Relaxed point defects in Mg2Ti3O8 (P63mc)

Each is one defect in a periodic cell, named by the atoms that it adds and removes. Nearby atoms may have rearranged, and its site needn't be the most stable one. Unless it was free, the lattice is the bulk crystal's, which may come from another functional.

One interstitial Zn atom (Mg32O128Ti48Zn, charge +2), relaxed in r2SCAN:
209
Lattice="0 -10.2458 -9.3406 0 -10.2458 9.3406 -11.8308 0 -9.3406" pbc="T T T"
O -11.818 -10.243 -18.08
Ti -11.813 -11.918 -17.066
O -10.381 -11.084 -16.131
Mg -11.828 -6.825 -15.008
Mg -8.876 -8.531 -13.962
O -11.829 -15.559 -13.531
O -10.197 -12.72 -13.526
O -8.889 -10.44 -13.529
O -10.523 -7.584 -13.529
O -5.916 -10.251 -13.394
Ti -8.904 -13.683 -12.397
Ti -10.361 -11.05 -12.389
Ti -7.355 -11.087 -12.382
Ti -5.916 -8.575 -12.381
Ti -10.323 -5.989 -12.401
O -10.326 -14.537 -11.451
O -5.916 -11.929 -11.457
O -10.384 -9.402 -11.458
O -7.376 -9.411 -11.464
O -4.457 -9.411 -11.464
O -8.877 -6.805 -11.46
O -10.329 -4.283 -11.445
O -11.822 -17.082 -11.33
O -8.881 -11.953 -11.329
Mg -11.821 -13.67 -10.316
Mg -5.915 -13.649 -10.316
Mg -8.872 -8.536 -10.33
Mg -11.816 -17.078 -9.329
Mg -8.875 -11.95 -9.33
Mg -2.959 -11.951 -9.331
Mg -5.915 -6.814 -9.323
O -10.167 -18.037 -8.869
O -11.826 -15.179 -8.866
O -5.916 -15.177 -8.877
O -10.518 -12.904 -8.869
O -7.229 -12.899 -8.868
O -4.603 -12.899 -8.87
O -8.876 -10.048 -8.875
O -2.951 -10.049 -8.875
O -10.191 -7.774 -8.879
O -7.562 -7.771 -8.875
O -4.269 -7.772 -8.875
O -5.913 -4.904 -8.874
O -10.519 -2.654 -8.871
O -8.87 -15.378 -8.74
O -5.916 -10.238 -8.738
O -8.877 -5.105 -8.743
Ti -10.409 -19.645 -7.721
Ti -8.859 -17.021 -7.728
Ti -10.325 -14.541 -7.727
Ti -7.426 -14.524 -7.729
Ti -4.412 -14.535 -7.73
Ti -11.829 -11.917 -7.728
Ti -5.911 -11.906 -7.726
Ti -10.389 -9.398 -7.737
Ti -7.367 -9.41 -7.735
Ti -4.478 -9.398 -7.728
Ti -1.458 -9.418 -7.739
Ti -8.872 -6.79 -7.739
Ti -2.941 -6.795 -7.744
Ti -10.329 -4.294 -7.712
Ti -7.449 -4.276 -7.743
O -10.323 -16.21 -6.797
O -7.416 -16.197 -6.791
O -4.413 -16.2 -6.793
O -8.876 -13.693 -6.804
O -2.958 -13.693 -6.803
O -10.379 -11.076 -6.81
O -7.374 -11.082 -6.801
O -4.456 -11.077 -6.801
O -1.449 -11.08 -6.808
O -5.918 -8.555 -6.803
O -0.001 -8.563 -6.798
O -10.326 -5.963 -6.797
O -7.422 -5.952 -6.814
O -4.407 -5.955 -6.809
O -8.883 -3.445 -6.79
O -11.827 -13.658 -6.665
O -5.917 -13.663 -6.677
O -8.88 -8.527 -6.683
O -2.95 -8.529 -6.681
O -8.888 -18.772 -6.622
O -5.915 -3.431 -6.628
Mg -8.909 -11.971 -5.711
Mg -2.924 -11.971 -5.71
Mg -5.917 -6.784 -5.709
Mg -5.915 -17.056 -5.643
Mg -8.893 -1.722 -5.649
Mg -11.821 -13.664 -4.67
Mg -5.915 -13.702 -4.698
Mg -0.012 -13.664 -4.67
Mg -8.908 -8.517 -4.705
Mg -2.922 -8.516 -4.704
Mg -5.917 -3.428 -4.625
O -7.229 -17.828 -4.181
O -4.602 -17.828 -4.181
O -5.915 -15.567 -4.185
O -10.177 -12.706 -4.196
O -7.544 -12.721 -4.241
O -4.287 -12.72 -4.238
O -1.655 -12.705 -4.196
O -8.871 -10.419 -4.242
O -2.962 -10.418 -4.24
O -10.529 -7.586 -4.198
O -7.245 -7.602 -4.24
O -4.587 -7.603 -4.238
O -1.302 -7.584 -4.196
O -5.916 -5.334 -4.19
O -0.001 -5.313 -4.189
O -7.567 -2.47 -4.182
O -4.266 -2.469 -4.184
O -8.881 -15.37 -4.05
O -2.951 -15.37 -4.051
O -11.83 -10.249 -4.051
O -5.916 -10.247 -4.131
O -8.872 -5.117 -4.052
O -2.959 -5.117 -4.052
O -0.002 -10.249 -4.049
Ti -7.427 -11.12 -3.253
Ti -5.916 -8.502 -3.251
Ti -4.405 -11.117 -3.249
Ti -1.508 -16.234 -3.062
Ti -2.93 -3.437 -3.059
Ti -7.426 -16.205 -3.037
Ti -4.405 -16.206 -3.038
Ti -8.915 -13.727 -3.01
Ti -2.919 -13.727 -3.009
Ti -10.424 -11.116 -3.016
Ti -1.407 -11.118 -3.014
Ti -11.804 -8.578 -3.039
Ti -0.03 -8.578 -3.039
Ti -10.32 -5.955 -3.048
Ti -1.511 -5.954 -3.045
Ti -7.429 -5.914 -3.009
Ti -4.403 -5.914 -3.01
Ti -4.476 -0.84 -3.042
O -2.953 -17.051 -2.121
O -7.423 -14.516 -2.119
O -4.407 -14.516 -2.119
O -1.501 -14.529 -2.107
O -11.827 -11.928 -2.106
O -5.917 -11.897 -2.119
O -0.005 -11.927 -2.103
O -10.361 -9.418 -2.123
O -7.347 -9.425 -2.119
O -4.49 -9.426 -2.115
O -1.472 -9.417 -2.122
O -8.863 -6.812 -2.128
O -2.968 -6.811 -2.127
O -7.418 -4.287 -2.105
O -4.415 -4.286 -2.107
O -1.505 -4.289 -2.112
O -5.915 -17.071 -1.982
O -8.853 -11.943 -2.022
O -2.979 -11.944 -2.02
O -5.916 -6.862 -2.02
O -0.009 -6.835 -1.988
O -2.951 -1.708 -1.99
Zn -5.924 -10.249 -1.058
Mg -2.961 -18.782 -0.99
Mg -5.915 -13.639 -0.982
Mg -8.856 -8.548 -0.979
Mg -2.979 -8.545 -0.978
Mg -0.01 -3.423 -0.977
Mg -2.955 -11.951 0.003
Mg -8.877 -11.95 0.001
Mg -5.916 -6.829 0.004
Mg -0.014 -6.833 0.013
O -1.64 -18.018 0.462
O -7.219 -12.859 0.513
O -4.617 -12.853 0.514
O -1.312 -12.901 0.469
O -8.826 -10.061 0.518
O -2.996 -10.061 0.517
O -7.534 -7.806 0.516
O -4.303 -7.813 0.516
O -1.667 -7.786 0.471
O -0.003 -4.932 0.476
O -1.316 -2.66 0.471
O -2.954 -15.354 0.598
O -0.015 -10.242 0.598
O -2.96 -5.129 0.601
O -5.915 -10.242 0.749
Ti -4.389 -14.546 1.604
Ti -1.506 -14.526 1.628
Ti -1.441 -9.423 1.611
Ti -2.945 -6.77 1.619
Ti -1.512 -4.275 1.61
Ti -5.896 -11.967 1.78
Ti -7.421 -9.396 1.774
Ti -4.43 -9.362 1.773
O -1.503 -16.205 2.542
O -2.951 -13.69 2.548
O -0.002 -8.562 2.537
O -1.505 -5.96 2.547
O -7.358 -11.081 2.644
O -4.467 -11.074 2.643
O -1.446 -11.086 2.551
O -5.919 -8.575 2.643
O -2.944 -8.524 2.719
O -0.003 -3.413 2.676
Mg -2.937 -11.966 3.689
Mg -0.003 -6.829 3.673
Mg -2.954 -8.531 4.719
O -1.635 -12.719 5.153
O -2.944 -10.44 5.152
O -1.308 -7.585 5.151
Ti -1.47 -11.052 6.29
O -1.448 -9.402 7.222

One interstitial Al atom (AlMg12O48Ti18, charge +1), loosely relaxed in r2SCAN:
79
Lattice="-8.8731 -5.1229 0 0 -10.2458 0 -5.9154 0 9.3406" pbc="T T T"
Mg -5.933 -6.857 0.041
O -2.897 -10.273 0.439
O -4.283 -7.854 0.444
O -1.48 -2.484 0.429
O -7.241 -12.898 0.46
O -8.946 -10.03 0.45
O -7.629 -7.753 0.507
O -1.656 -7.844 0.508
O -5.924 -4.934 0.464
O -4.53 -2.602 0.506
O -5.986 -10.247 0.628
O -3.01 -5.158 0.612
O -8.939 -5.15 0.631
Al -3.032 -1.748 1.235
Ti -5.99 -11.943 1.611
Ti -4.517 -9.387 1.584
Ti -2.983 -6.792 1.639
Ti -7.433 -4.295 1.61
Ti -4.461 -4.339 1.613
Ti -1.519 -4.337 1.568
Ti -7.378 -9.429 1.661
Ti -1.456 -9.354 1.74
Ti -8.82 -6.816 1.728
O -2.975 -3.269 2.436
O -4.313 -11.181 2.45
O -1.622 -0.931 2.508
O -8.889 -13.721 2.618
O -10.413 -11.065 2.58
O -7.397 -11.1 2.587
O -5.915 -8.588 2.58
O -7.44 -5.966 2.64
O -4.437 -5.977 2.579
O -2.98 -8.563 2.697
O -8.904 -8.549 2.682
O -5.921 -3.435 2.666
Mg -8.961 -11.98 3.66
Mg -5.909 -6.86 3.73
Mg -2.991 -1.683 3.883
Mg -11.83 -13.656 4.708
Mg -8.909 -8.494 4.669
Mg -5.885 -3.456 4.651
O -7.53 -12.729 5.05
O -8.88 -10.4 5.055
O -10.18 -12.706 5.187
O -5.836 -10.216 5.249
O -10.527 -7.569 5.201
O -7.24 -7.608 5.182
O -4.597 -7.6 5.19
O -11.834 -5.289 5.237
O -5.898 -5.331 5.159
O -4.298 -2.466 5.222
O -11.822 -10.244 5.321
O -8.89 -5.118 5.321
Ti -7.369 -11.08 5.899
Ti -11.836 -8.596 6.339
Ti -4.405 -5.954 6.294
Ti -7.44 -5.946 6.282
Ti -10.371 -11.107 6.398
Ti -5.916 -8.556 6.352
Ti -10.311 -5.949 6.35
Ti -8.879 -3.418 6.392
Ti -4.462 -0.828 6.406
O -10.357 -9.404 7.244
O -7.393 -4.266 7.212
O -13.359 -14.527 7.305
O -11.809 -11.914 7.263
O -8.751 -11.879 7.251
O -7.355 -9.49 7.262
O -13.281 -9.417 7.269
O -8.858 -6.788 7.264
O -10.292 -4.257 7.29
O -5.985 -1.615 7.282
O -11.847 -6.829 7.408
O -5.929 -6.838 7.367
Mg -8.881 -8.529 8.33
Mg -5.919 -3.429 8.333
Mg -11.789 -13.627 8.373
Mg -7.288 -11.029 8.592
Mg -5.947 -6.832 9.338

One interstitial Al atom (AlMg12O48Ti18, charge +2, atomic moments summing to 0.9 μB), loosely relaxed in r2SCAN:
79
Lattice="-8.8731 -5.1229 0 0 -10.2458 0 -5.9154 0 9.3406" pbc="T T T"
Mg -5.936 -6.859 0.037
O -1.469 -2.48 0.443
O -7.239 -12.898 0.472
O -2.885 -10.267 0.451
O -8.943 -10.028 0.463
O -4.281 -7.856 0.461
O -7.631 -7.757 0.517
O -1.66 -7.848 0.518
O -5.924 -4.932 0.475
O -4.535 -2.605 0.503
O -5.974 -10.242 0.631
O -3.002 -5.155 0.613
O -8.931 -5.146 0.633
Al -3.033 -1.748 1.222
Ti -5.988 -11.946 1.608
Ti -4.525 -9.386 1.593
Ti -2.984 -6.792 1.635
Ti -7.434 -4.298 1.61
Ti -4.46 -4.335 1.61
Ti -1.521 -4.341 1.575
Ti -7.384 -9.433 1.658
Ti -8.822 -6.817 1.738
Ti -1.458 -9.357 1.752
O -4.317 -11.181 2.435
O -2.977 -3.268 2.427
O -1.616 -0.928 2.512
O -8.888 -13.724 2.608
O -10.414 -11.068 2.568
O -7.401 -11.101 2.572
O -5.917 -8.592 2.572
O -7.436 -5.964 2.624
O -4.438 -5.977 2.564
O -2.983 -8.567 2.697
O -8.909 -8.545 2.681
O -5.924 -3.433 2.664
Mg -8.963 -11.983 3.666
Mg -5.908 -6.86 3.737
Mg -2.994 -1.683 3.888
Mg -11.83 -13.657 4.725
Mg -8.91 -8.492 4.684
Mg -5.883 -3.457 4.661
O -7.531 -12.729 5.05
O -8.879 -10.401 5.052
O -10.178 -12.704 5.19
O -5.841 -10.214 5.245
O -10.529 -7.566 5.205
O -7.238 -7.606 5.18
O -4.599 -7.598 5.194
O -11.837 -5.291 5.241
O -5.898 -5.333 5.16
O -4.297 -2.463 5.223
O -11.827 -10.242 5.318
O -8.892 -5.119 5.317
Ti -7.368 -11.083 5.893
Ti -11.836 -8.599 6.339
Ti -4.4 -5.953 6.292
Ti -10.308 -5.948 6.349
Ti -7.444 -5.943 6.28
Ti -10.372 -11.105 6.399
Ti -5.922 -8.559 6.354
Ti -8.878 -3.423 6.396
Ti -4.466 -0.83 6.406
O -8.748 -11.88 7.247
O -10.357 -9.403 7.243
O -7.393 -4.267 7.213
O -13.361 -14.527 7.301
O -11.81 -11.914 7.261
O -7.356 -9.485 7.258
O -13.279 -9.418 7.265
O -8.858 -6.787 7.264
O -10.294 -4.257 7.286
O -5.983 -1.616 7.28
O -11.844 -6.827 7.406
O -5.924 -6.839 7.364
Mg -8.882 -8.529 8.325
Mg -5.918 -3.429 8.326
Mg -11.793 -13.629 8.361
Mg -7.281 -11.024 8.585
Mg -5.951 -6.834 9.334

One interstitial Al atom (AlMg32O128Ti48, charge +3), relaxed in r2SCAN:
209
Lattice="0 -10.2458 -9.3406 0 -10.2458 9.3406 -11.8308 0 -9.3406" pbc="T T T"
O -11.806 -10.22 -18.076
Ti -11.811 -11.876 -17.03
O -11.807 -8.516 -16.164
O -10.368 -11.041 -16.114
Mg -8.869 -8.524 -13.977
O -8.868 -10.434 -13.554
O -11.82 -15.544 -13.536
O -10.181 -12.712 -13.542
O -10.514 -7.572 -13.536
O -5.911 -10.229 -13.401
Ti -8.882 -13.693 -12.416
Ti -10.373 -11.063 -12.401
Ti -7.354 -11.079 -12.401
Ti -11.828 -8.558 -12.38
Ti -5.912 -8.571 -12.36
Ti -10.324 -5.952 -12.391
O -10.319 -14.524 -11.465
O -11.825 -11.912 -11.464
O -5.912 -11.919 -11.47
O -10.367 -9.398 -11.472
O -7.368 -9.407 -11.459
O -4.456 -9.406 -11.459
O -8.877 -6.784 -11.458
O -10.332 -4.264 -11.463
O -11.823 -17.063 -11.335
O -8.871 -11.946 -11.349
Mg -11.819 -13.644 -10.337
Mg -5.912 -13.635 -10.339
Mg -8.872 -8.518 -10.346
Mg -8.86 -11.904 -9.367
Mg -2.965 -11.903 -9.367
Mg -11.804 -17.044 -9.349
Mg -5.912 -6.803 -9.332
O -10.108 -17.964 -8.873
O -5.912 -15.115 -8.882
O -10.493 -12.864 -8.856
O -7.232 -12.873 -8.868
O -4.592 -12.873 -8.869
O -8.879 -10.019 -8.873
O -2.944 -10.019 -8.873
O -7.563 -7.752 -8.874
O -4.26 -7.752 -8.873
O -10.198 -7.748 -8.883
O -5.912 -4.9 -8.877
O -10.541 -2.625 -8.858
O -11.798 -15.15 -8.845
O -8.896 -15.335 -8.723
O -5.912 -10.216 -8.728
O -8.892 -5.089 -8.743
Ti -7.42 -14.458 -7.772
Ti -4.404 -14.459 -7.774
Ti -10.398 -19.641 -7.723
Ti -8.983 -16.957 -7.672
Ti -10.312 -14.422 -7.746
Ti -5.912 -11.854 -7.676
Ti -10.375 -9.381 -7.741
Ti -7.359 -9.359 -7.735
Ti -4.467 -9.359 -7.734
Ti -1.451 -9.383 -7.743
Ti -8.898 -6.762 -7.748
Ti -2.925 -6.762 -7.747
Ti -10.324 -4.26 -7.713
Ti -7.433 -4.275 -7.736
O -7.321 -16.286 -6.942
O -4.502 -16.286 -6.942
O -8.843 -13.665 -6.778
O -2.981 -13.665 -6.778
O -10.377 -11.043 -6.789
O -7.367 -11.046 -6.789
O -4.457 -11.046 -6.789
O -1.447 -11.044 -6.789
O -5.912 -8.52 -6.802
O -10.332 -5.934 -6.795
O -7.428 -5.926 -6.817
O -4.395 -5.926 -6.816
O -8.873 -3.411 -6.81
O -8.838 -18.739 -6.671
O -10.293 -16.168 -6.734
O -11.811 -13.619 -6.655
O -5.912 -13.639 -6.669
O -8.889 -8.51 -6.689
O -2.935 -8.51 -6.689
O -5.911 -3.385 -6.694
Mg -5.912 -6.724 -5.726
Mg -8.861 -1.709 -5.652
Mg -5.912 -17.069 -5.551
Mg -8.861 -11.916 -5.646
Mg -2.961 -11.917 -5.646
Mg -11.816 -6.813 -5.643
Mg -0.007 -6.812 -5.644
Mg -5.912 -13.65 -4.668
Mg -8.932 -8.529 -4.711
Mg -2.893 -8.528 -4.711
Mg -5.912 -3.433 -4.677
Mg -11.81 -13.641 -4.648
Mg -0.015 -13.641 -4.648
O -7.264 -7.605 -4.297
O -4.561 -7.605 -4.295
O -7.23 -17.82 -4.178
O -4.593 -17.819 -4.177
O -5.912 -15.541 -4.188
O -10.166 -12.676 -4.195
O -7.542 -12.682 -4.174
O -4.282 -12.681 -4.174
O -1.658 -12.675 -4.194
O -10.53 -7.575 -4.201
O -1.294 -7.575 -4.202
O -5.912 -5.335 -4.158
O -0.005 -5.298 -4.196
O -7.551 -2.473 -4.199
O -4.273 -2.473 -4.199
O -8.871 -15.35 -4.056
O -2.954 -15.349 -4.056
O -8.833 -10.392 -4.149
O -2.994 -10.391 -4.15
O -5.912 -10.298 -4.116
O -11.817 -10.23 -4.056
O -0.007 -10.231 -4.056
O -8.841 -5.128 -4.042
O -2.984 -5.128 -4.042
Ti -5.914 -8.536 -3.458
Ti -1.501 -16.197 -3.052
Ti -10.306 -5.944 -3.069
Ti -1.518 -5.942 -3.069
Ti -2.944 -3.447 -3.076
Ti -4.468 -0.832 -3.06
Ti -7.426 -16.19 -3.028
Ti -4.398 -16.19 -3.028
Ti -8.885 -13.698 -3.042
Ti -2.94 -13.697 -3.041
Ti -10.389 -11.065 -3.034
Ti -7.365 -11.108 -3.033
Ti -4.456 -11.103 -3.038
Ti -1.432 -11.068 -3.03
Ti -11.828 -8.558 -3.038
Ti -7.402 -5.943 -2.941
Ti -4.422 -5.944 -2.94
O -2.947 -17.028 -2.117
O -7.426 -14.515 -2.113
O -4.399 -14.514 -2.113
O -1.492 -14.509 -2.123
O -5.912 -11.911 -2.102
O -10.375 -9.392 -2.104
O -1.45 -9.392 -2.105
O -5.913 -7.01 -2.072
O -8.865 -6.82 -2.129
O -2.959 -6.82 -2.129
O -7.417 -4.297 -2.088
O -4.407 -4.297 -2.089
O -1.506 -4.278 -2.125
O -5.912 -17.061 -1.981
O -8.86 -11.931 -1.981
O -2.964 -11.93 -1.98
O -7.207 -9.389 -2.006
O -4.617 -9.39 -2.006
O -0.002 -6.818 -1.995
O -2.953 -1.701 -2.009
Mg -2.951 -18.763 -1.005
Mg -5.912 -13.662 -1.012
Mg -8.865 -8.533 -1.01
Mg -2.96 -8.533 -1.009
Mg -0.005 -3.398 -0.997
Al -5.912 -8.819 -0.765
Mg -8.892 -11.937 0.009
Mg -2.932 -11.936 0.01
Mg -0.02 -6.799 -0.009
O -7.273 -7.983 0.269
O -4.552 -7.985 0.267
O -1.625 -17.994 0.458
O -7.229 -12.871 0.453
O -4.595 -12.871 0.453
O -1.283 -12.871 0.483
O -5.913 -10.221 0.522
O -8.869 -10.036 0.5
O -2.954 -10.035 0.5
O -1.717 -7.717 0.467
O -0.026 -4.904 0.496
O -1.332 -2.617 0.484
O -2.932 -15.336 0.596
O -0.017 -10.22 0.605
O -2.927 -5.089 0.618
Mg -5.912 -6.748 1.043
Ti -5.911 -11.942 1.545
Ti -4.391 -14.522 1.603
Ti -1.5 -14.505 1.626
Ti -1.427 -9.399 1.615
Ti -1.512 -4.174 1.595
Ti -0.011 -11.876 1.651
Ti -7.419 -9.424 1.711
Ti -4.409 -9.42 1.713
Ti -2.838 -6.711 1.671
O -1.49 -16.18 2.545
O -2.951 -13.657 2.53
O -7.335 -11.077 2.542
O -4.488 -11.077 2.54
O -5.912 -8.507 2.528
O -0.016 -8.516 2.517
O -1.456 -11.042 2.568
O -1.53 -5.922 2.608
O -2.986 -8.492 2.669
O -0.013 -3.373 2.686
Mg -2.963 -11.954 3.688
Mg -2.954 -8.524 4.705
O -1.643 -12.712 5.139
O -2.957 -10.434 5.128
O -1.31 -7.572 5.146
Ti -1.449 -11.065 6.282
O 0.001 -11.913 7.216
O -1.458 -9.398 7.21

One interstitial S atom (Mg12O48STi18, charge -2), loosely relaxed in r2SCAN:
79
Lattice="-8.8731 -5.1229 0 0 -10.2458 0 -5.9154 0 9.3406" pbc="T T T"
Mg -6.025 -6.767 0.235
Mg -2.845 -1.643 0.248
Mg -8.872 -12.082 0.252
O -7.097 -12.857 0.398
O -3.067 -9.964 0.401
O -7.581 -7.922 0.398
O -1.78 -7.745 0.394
O -5.813 -4.833 0.388
O -1.275 -2.791 0.39
O -8.87 -10.155 0.519
O -4.361 -7.736 0.523
O -8.872 -5.123 0.457
O -4.519 -2.598 0.518
O -5.914 -10.243 0.615
O -2.957 -5.127 0.606
Ti -5.901 -11.917 1.617
Ti -7.361 -9.419 1.626
Ti -4.472 -9.404 1.619
Ti -1.424 -9.426 1.591
Ti -8.869 -6.768 1.578
Ti -2.957 -6.795 1.608
Ti -7.446 -4.298 1.582
Ti -4.402 -4.288 1.61
Ti -1.503 -4.29 1.607
O -8.874 -13.232 2.036
O -7.016 -6.19 2.026
O -1.849 -1.07 2.032
O -10.415 -11.089 2.583
O -7.327 -11.09 2.589
O -4.479 -11.049 2.593
O -5.94 -8.603 2.599
O -4.393 -5.924 2.585
O -2.935 -3.476 2.577
O -8.873 -8.54 2.678
O -2.954 -8.539 2.68
O -5.913 -3.419 2.676
S -8.865 -5.129 3.303
Mg -8.869 -11.942 3.648
Mg -5.906 -6.835 3.645
Mg -2.964 -1.712 3.645
Mg -11.802 -13.668 4.657
Mg -8.875 -8.508 4.655
Mg -5.934 -3.432 4.655
O -4.593 -7.594 5.149
O -4.279 -2.465 5.149
O -10.156 -12.728 5.182
O -8.866 -10.425 5.152
O -10.513 -7.555 5.18
O -7.237 -7.562 5.186
O -11.798 -5.315 5.184
O -5.939 -5.327 5.181
O -7.572 -2.486 5.184
O -11.827 -10.244 5.283
O -5.914 -10.245 5.303
O -8.869 -5.122 5.549
Ti -10.373 -11.074 6.296
Ti -7.364 -11.076 6.32
Ti -11.839 -8.568 6.292
Ti -5.91 -8.575 6.318
Ti -4.407 -5.969 6.292
Ti -4.474 -0.838 6.319
Ti -7.412 -5.995 6.443
Ti -10.36 -5.949 6.434
Ti -8.846 -3.42 6.438
O -13.325 -14.524 7.222
O -11.815 -11.913 7.208
O -13.281 -9.419 7.205
O -10.391 -9.399 7.209
O -7.375 -9.399 7.222
O -5.913 -1.686 7.225
O -8.893 -6.828 7.304
O -7.382 -4.288 7.305
O -10.34 -4.247 7.3
O -8.857 -11.915 7.411
O -5.886 -6.857 7.41
O -11.865 -6.837 7.41
Mg -11.776 -13.594 8.372
Mg -8.955 -8.525 8.373
Mg -5.882 -3.498 8.374

One interstitial S atom (Mg12O48STi18, charge +2), loosely relaxed in r2SCAN:
79
Lattice="-8.8731 -5.1229 0 0 -10.2458 0 -5.9154 0 9.3406" pbc="T T T"
Mg -5.881 -6.93 0.013
Mg -0.069 -6.749 0.021
Ti -7.553 -4.368 0.181
O -7.263 -12.842 0.382
O -5.866 -4.988 0.359
O -3.036 -10.07 0.472
O -8.866 -10.017 0.476
O -4.235 -7.788 0.477
O -1.602 -7.841 0.539
O -7.593 -7.714 0.541
O -1.374 -2.718 0.471
O -4.593 -2.648 0.486
O -5.936 -10.21 0.636
O -9.125 -5.271 0.56
O -2.946 -5.156 0.639
Ti -1.652 -9.497 1.616
Ti -7.398 -9.428 1.63
Ti -4.566 -9.375 1.645
Ti -9.076 -6.921 1.62
Ti -3.015 -6.804 1.635
Ti -5.855 -11.925 1.722
Ti -1.523 -4.398 1.651
Ti -4.381 -4.218 1.716
O -7.398 -11.134 2.526
O -4.478 -5.962 2.539
O -10.369 -11.158 2.562
O -4.467 -11.001 2.599
O -5.969 -8.528 2.572
O -10.463 -6.03 2.551
O -2.892 -3.487 2.595
O -8.908 -8.579 2.695
O -3.008 -8.545 2.694
O -9.06 -13.926 2.835
S -7.657 -4.457 2.766
O -5.506 -3.174 2.8
O -7.727 -6.055 2.861
Mg -8.861 -11.922 3.727
Mg -3.013 -1.728 3.729
Mg -5.887 -6.869 3.761
Mg -11.794 -13.656 4.676
Mg -8.864 -8.501 4.69
Mg -5.903 -3.437 4.719
O -10.164 -12.683 5.155
O -7.526 -12.677 5.153
O -8.821 -10.401 5.156
O -10.513 -7.555 5.164
O -7.193 -7.62 5.221
O -4.561 -7.636 5.238
O -11.838 -5.275 5.24
O -5.865 -5.346 5.169
O -4.277 -2.435 5.218
O -11.809 -10.205 5.289
O -8.83 -5.129 5.306
O -5.836 -10.203 5.374
Ti -10.351 -11.067 6.244
Ti -7.341 -11.026 6.341
Ti -11.74 -8.566 6.336
Ti -5.898 -8.523 6.319
Ti -10.297 -5.924 6.318
Ti -4.387 -5.891 6.339
Ti -8.783 -3.423 6.265
Ti -4.446 -0.913 6.316
Ti -7.413 -5.951 6.351
O -11.776 -11.851 7.22
O -10.331 -9.383 7.228
O -10.235 -4.259 7.214
O -7.364 -4.265 7.219
O -8.851 -11.941 7.343
O -13.248 -9.381 7.258
O -7.342 -9.398 7.28
O -8.847 -6.781 7.261
O -5.908 -1.664 7.272
O -11.797 -6.83 7.383
O -5.895 -6.805 7.39
O -13.358 -14.541 7.56
Mg -11.525 -13.486 8.218
Mg -8.85 -8.53 8.359
Mg -5.897 -3.397 8.361
Mg -8.882 -11.953 9.316

One interstitial S atom (Mg12O48STi18, charge +4), loosely relaxed in r2SCAN:
79
Lattice="-8.8731 -5.1229 0 0 -10.2458 0 -5.9154 0 9.3406" pbc="T T T"
Mg -8.836 -11.977 0.022
O -5.612 -4.948 0.323
O -4.435 -2.903 0.329
O -2.959 -10.068 0.404
O -7.558 -7.782 0.42
O -1.642 -7.787 0.444
O -7.143 -12.95 0.533
O -8.873 -10.065 0.463
O -4.266 -7.768 0.472
O -3.141 -5.009 0.484
O -1.332 -2.677 0.477
O -5.929 -10.331 0.605
O -8.803 -5.085 0.6
S -4.392 -4.291 0.981
Ti -1.459 -9.457 1.489
Ti -7.33 -9.382 1.52
Ti -4.491 -9.484 1.561
Ti -8.828 -6.741 1.582
Ti -2.962 -6.915 1.654
Ti -1.415 -4.23 1.673
Ti -6.019 -11.928 1.838
Ti -7.472 -4.196 1.831
O -10.388 -11.087 2.415
O -4.422 -11.148 2.489
O -5.895 -8.598 2.497
O -10.291 -5.961 2.496
O -7.342 -5.972 2.491
O -8.917 -13.688 2.578
O -7.391 -11.051 2.593
O -2.946 -8.587 2.615
O -8.832 -8.525 2.634
O -4.255 -6.09 2.803
O -2.773 -3.52 2.809
O -5.981 -3.384 2.81
Ti -4.324 -4.341 3.543
Mg -8.947 -11.914 3.63
Mg -5.947 -6.913 3.668
Mg -2.908 -1.639 3.652
Mg -8.922 -8.473 4.622
Mg -3.037 -8.519 4.603
O -5.667 -5.179 4.891
O -4.271 -2.735 4.89
O -10.269 -12.672 5.072
O -7.668 -12.655 5.074
O -8.937 -10.381 5.075
O -7.289 -7.492 5.146
O -11.947 -5.306 5.118
O -11.889 -10.207 5.163
O -4.662 -7.603 5.19
O -10.539 -7.523 5.17
O -5.952 -10.165 5.253
O -8.95 -5.136 5.255
Mg -6.031 -3.352 5.629
Ti -8.968 -3.393 6.149
Ti -10.436 -11.037 6.221
Ti -7.462 -11.023 6.165
Ti -10.422 -5.879 6.248
Ti -11.842 -8.515 6.28
Ti -6.021 -8.52 6.272
Ti -4.471 -5.957 6.301
Ti -4.535 -0.708 6.31
Ti -7.585 -5.981 6.353
O -7.358 -4.207 7.029
O -5.953 -1.778 7.017
O -10.425 -4.205 7.131
O -4.515 -4.218 7.125
O -11.868 -11.843 7.192
O -10.443 -9.39 7.177
O -7.455 -9.384 7.166
O -13.447 -14.54 7.28
O -8.934 -11.922 7.255
O -11.923 -6.808 7.293
O -5.969 -6.764 7.327
O -8.946 -6.709 7.286
Mg -11.938 -13.567 8.214
Mg -8.913 -8.526 8.318
Mg -5.954 -3.423 8.39
Mg -8.806 -11.937 9.221
Mg -11.823 -6.896 9.277
